Relaxed structures from a DFT study of HCOO adsorbed on Ru(0001) precovered with 11.8 O per nm²

They can include metastable forms and reference structures, such as a clean host or a free molecule. Learned potentials proposed many of the starting structures, and made any amorphous part.

A slab (CHO14Ru64), relaxed in rev-vdW-DF2 with the first 32 atoms held:
80
Lattice="10.8425 0 0 -5.4212 9.3898 0 0 0 22.5" pbc="T T F"
Ru 0 1.565 6
Ru 2.711 1.565 6
Ru 5.421 1.565 6
Ru 8.132 1.565 6
Ru -1.355 3.912 6
Ru 1.355 3.912 6
Ru 4.066 3.912 6
Ru 6.777 3.912 6
Ru -2.711 6.26 6
Ru 0 6.26 6
Ru 2.711 6.26 6
Ru 5.421 6.26 6
Ru -4.066 8.607 6
Ru -1.355 8.607 6
Ru 1.355 8.607 6
Ru 4.066 8.607 6
Ru 1.355 0.783 8.138
Ru 4.066 0.783 8.138
Ru 6.777 0.783 8.138
Ru 9.487 0.783 8.138
Ru 0 3.13 8.138
Ru 2.711 3.13 8.138
Ru 5.421 3.13 8.138
Ru 8.132 3.13 8.138
Ru -1.355 5.477 8.138
Ru 1.355 5.477 8.138
Ru 4.066 5.477 8.138
Ru 6.777 5.477 8.138
Ru -2.711 7.825 8.138
Ru 0 7.825 8.138
Ru 2.711 7.825 8.138
Ru 5.421 7.825 8.138
Ru 8.112 1.561 10.245
Ru 4.063 3.916 10.248
Ru 2.711 6.266 10.233
Ru 0.003 1.57 10.275
Ru 2.706 1.574 10.283
Ru 5.431 1.566 10.262
Ru -1.36 3.914 10.251
Ru 1.35 3.913 10.284
Ru 6.773 3.906 10.275
Ru -2.711 6.264 10.277
Ru -0.011 6.267 10.258
Ru 5.411 6.277 10.286
Ru -4.075 8.614 10.266
Ru -1.351 8.606 10.255
Ru 1.349 8.622 10.268
Ru 4.08 8.607 10.314
Ru 9.489 0.759 12.424
Ru 5.454 3.168 12.396
Ru 8.101 3.167 12.405
Ru -1.417 5.489 12.404
Ru 4.085 5.489 12.354
Ru 6.774 5.472 12.351
Ru -2.66 7.783 12.376
Ru 2.75 7.823 12.392
Ru 1.345 0.803 12.451
Ru 4.07 0.784 12.492
Ru 6.795 0.799 12.464
Ru -0.011 3.133 12.511
Ru 2.719 3.142 12.5
Ru 1.338 5.468 12.481
Ru 5.365 7.735 12.503
Ru -0.017 7.819 12.474
O 8.154 1.594 13.646
O 2.787 6.293 13.635
O -4.037 8.545 13.554
O -0.044 1.489 13.693
O 2.709 1.558 13.692
O 5.469 1.643 13.671
O 1.36 3.923 13.717
O -1.481 3.982 13.673
O 4.188 3.999 13.658
O -0.08 6.247 13.666
O -1.383 8.559 13.702
O 1.431 8.601 13.656
O 6.664 5.537 14.438
O 5.067 7.15 14.561
C 5.849 6.29 15.059
H 5.812 6.168 16.156

A slab (CHO14Ru64), relaxed in rev-vdW-DF2 with the first 32 atoms held:
80
Lattice="10.8425 0 0 -5.4212 9.3898 0 0 0 22.5" pbc="T T F"
Ru 0 1.565 6
Ru 2.711 1.565 6
Ru 5.421 1.565 6
Ru 8.132 1.565 6
Ru -1.355 3.912 6
Ru 1.355 3.912 6
Ru 4.066 3.912 6
Ru 6.777 3.912 6
Ru -2.711 6.26 6
Ru 0 6.26 6
Ru 2.711 6.26 6
Ru 5.421 6.26 6
Ru -4.066 8.607 6
Ru -1.355 8.607 6
Ru 1.355 8.607 6
Ru 4.066 8.607 6
Ru 1.355 0.783 8.138
Ru 4.066 0.783 8.138
Ru 6.777 0.783 8.138
Ru 9.487 0.783 8.138
Ru 0 3.13 8.138
Ru 2.711 3.13 8.138
Ru 5.421 3.13 8.138
Ru 8.132 3.13 8.138
Ru -1.355 5.477 8.138
Ru 1.355 5.477 8.138
Ru 4.066 5.477 8.138
Ru 6.777 5.477 8.138
Ru -2.711 7.825 8.138
Ru 0 7.825 8.138
Ru 2.711 7.825 8.138
Ru 5.421 7.825 8.138
Ru 2.705 1.56 10.247
Ru -1.358 8.61 10.24
Ru 4.067 8.611 10.248
Ru -0.01 1.582 10.287
Ru 5.418 1.57 10.259
Ru 8.13 1.573 10.269
Ru -1.359 3.909 10.273
Ru 1.323 3.915 10.283
Ru 4.063 3.915 10.26
Ru 6.766 3.919 10.276
Ru -2.722 6.256 10.256
Ru -0.016 6.267 10.267
Ru 2.719 6.265 10.263
Ru 5.419 6.252 10.263
Ru -4.073 8.601 10.276
Ru 1.355 8.608 10.294
Ru 1.367 0.786 12.339
Ru 2.703 3.125 12.313
Ru 4.019 0.782 12.391
Ru 9.534 0.777 12.4
Ru 1.358 5.465 12.4
Ru -2.74 7.859 12.393
Ru 5.456 7.855 12.404
Ru 6.781 0.779 12.49
Ru 0.13 3.075 12.489
Ru 5.394 3.117 12.478
Ru 8.136 3.111 12.455
Ru -1.336 5.485 12.452
Ru 4.048 5.455 12.484
Ru 6.774 5.5 12.475
Ru -0.003 7.833 12.5
Ru 2.733 7.828 12.503
O -1.292 3.873 13.596
O 5.336 1.546 13.665
O 8.223 1.556 13.668
O 3.939 3.827 13.68
O 6.779 3.914 13.679
O 0.032 6.203 13.672
O 2.678 6.2 13.68
O -2.718 6.326 13.657
O 5.438 6.325 13.674
O 1.365 8.615 13.705
O -1.478 8.672 13.666
O 4.201 8.673 13.683
O 1.41 0.718 14.427
O 0.823 2.894 14.525
C 1.168 1.796 15.047
H 1.281 1.778 16.145

A slab (CHO14Ru64), relaxed in rev-vdW-DF2 with the first 32 atoms held:
80
Lattice="10.8425 0 0 -5.4212 9.3898 0 0 0 22.5" pbc="T T F"
Ru 0 1.565 6
Ru 2.711 1.565 6
Ru 5.421 1.565 6
Ru 8.132 1.565 6
Ru -1.355 3.912 6
Ru 1.355 3.912 6
Ru 4.066 3.912 6
Ru 6.777 3.912 6
Ru -2.711 6.26 6
Ru 0 6.26 6
Ru 2.711 6.26 6
Ru 5.421 6.26 6
Ru -4.066 8.607 6
Ru -1.355 8.607 6
Ru 1.355 8.607 6
Ru 4.066 8.607 6
Ru 1.355 0.783 8.138
Ru 4.066 0.783 8.138
Ru 6.777 0.783 8.138
Ru 9.487 0.783 8.138
Ru 0 3.13 8.138
Ru 2.711 3.13 8.138
Ru 5.421 3.13 8.138
Ru 8.132 3.13 8.138
Ru -1.355 5.477 8.138
Ru 1.355 5.477 8.138
Ru 4.066 5.477 8.138
Ru 6.777 5.477 8.138
Ru -2.711 7.825 8.138
Ru 0 7.825 8.138
Ru 2.711 7.825 8.138
Ru 5.421 7.825 8.138
Ru 2.706 1.561 10.247
Ru -1.358 8.609 10.24
Ru 4.067 8.611 10.248
Ru -0.01 1.581 10.287
Ru 5.419 1.57 10.259
Ru 8.13 1.573 10.269
Ru -1.359 3.909 10.273
Ru 1.324 3.915 10.283
Ru 4.063 3.915 10.26
Ru 6.766 3.918 10.276
Ru -2.721 6.256 10.256
Ru -0.016 6.266 10.267
Ru 2.72 6.265 10.263
Ru 5.419 6.252 10.262
Ru -4.072 8.601 10.275
Ru 1.355 8.608 10.293
Ru 1.367 0.787 12.338
Ru 2.702 3.124 12.315
Ru 4.019 0.782 12.39
Ru 9.534 0.777 12.399
Ru 1.358 5.465 12.4
Ru -2.74 7.858 12.393
Ru 5.456 7.855 12.404
Ru 6.781 0.779 12.489
Ru 0.129 3.074 12.489
Ru 5.394 3.116 12.478
Ru 8.136 3.111 12.456
Ru -1.337 5.485 12.452
Ru 4.048 5.456 12.484
Ru 6.774 5.5 12.475
Ru -0.003 7.833 12.499
Ru 2.732 7.828 12.502
O -1.292 3.873 13.597
O 5.336 1.546 13.665
O 8.223 1.555 13.668
O 3.938 3.827 13.679
O 6.779 3.913 13.679
O 0.032 6.203 13.672
O 2.678 6.2 13.68
O -2.718 6.325 13.657
O 5.438 6.324 13.674
O 1.365 8.615 13.705
O -1.478 8.671 13.666
O 4.201 8.673 13.683
O 1.411 0.716 14.427
O 0.822 2.891 14.525
C 1.166 1.792 15.047
H 1.276 1.774 16.146

A slab (CHO14Ru64), relaxed in rev-vdW-DF2 with the first 32 atoms held:
80
Lattice="10.8425 0 0 -5.4212 9.3898 0 0 0 22.5" pbc="T T F"
Ru 0 1.565 6
Ru 2.711 1.565 6
Ru 5.421 1.565 6
Ru 8.132 1.565 6
Ru -1.355 3.912 6
Ru 1.355 3.912 6
Ru 4.066 3.912 6
Ru 6.777 3.912 6
Ru -2.711 6.26 6
Ru 0 6.26 6
Ru 2.711 6.26 6
Ru 5.421 6.26 6
Ru -4.066 8.607 6
Ru -1.355 8.607 6
Ru 1.355 8.607 6
Ru 4.066 8.607 6
Ru 1.355 0.783 8.138
Ru 4.066 0.783 8.138
Ru 6.777 0.783 8.138
Ru 9.487 0.783 8.138
Ru 0 3.13 8.138
Ru 2.711 3.13 8.138
Ru 5.421 3.13 8.138
Ru 8.132 3.13 8.138
Ru -1.355 5.477 8.138
Ru 1.355 5.477 8.138
Ru 4.066 5.477 8.138
Ru 6.777 5.477 8.138
Ru -2.711 7.825 8.138
Ru 0 7.825 8.138
Ru 2.711 7.825 8.138
Ru 5.421 7.825 8.138
Ru -0.002 1.581 10.227
Ru 5.409 1.578 10.228
Ru -1.348 3.921 10.246
Ru 6.761 3.927 10.24
Ru 2.709 1.557 10.27
Ru 8.124 1.571 10.314
Ru 1.337 3.924 10.277
Ru 4.074 3.938 10.31
Ru -2.717 6.265 10.284
Ru -0.007 6.259 10.261
Ru 2.733 6.269 10.278
Ru 5.408 6.263 10.276
Ru -4.064 8.602 10.264
Ru -1.363 8.609 10.261
Ru 1.356 8.599 10.269
Ru 4.061 8.602 10.262
Ru 2.674 3.105 12.338
Ru 1.38 0.809 12.383
Ru 4.038 0.81 12.399
Ru 6.786 0.801 12.416
Ru 9.46 0.801 12.415
Ru 0.014 3.137 12.385
Ru 5.415 3.093 12.367
Ru 8.133 3.099 12.397
Ru 1.34 5.439 12.41
Ru -1.338 5.458 12.476
Ru 6.757 5.462 12.479
Ru -0.005 7.825 12.505
Ru 5.407 7.849 12.488
Ru -2.712 7.859 12.477
Ru 2.709 7.875 12.477
Ru 4.048 5.325 12.639
O 0.046 1.609 13.62
O 5.37 1.599 13.649
O 6.761 3.829 13.64
O -1.336 3.835 13.658
O 0.036 6.19 13.698
O 2.639 6.248 13.655
O -2.708 6.26 13.667
O 5.429 6.298 13.684
O -4.051 8.692 13.666
O -1.388 8.69 13.683
O 1.371 8.679 13.688
O 4.044 8.682 13.698
O 2.578 2.882 14.412
O 4.175 4.451 14.668
C 3.376 3.584 15.104
H 3.377 3.404 16.195
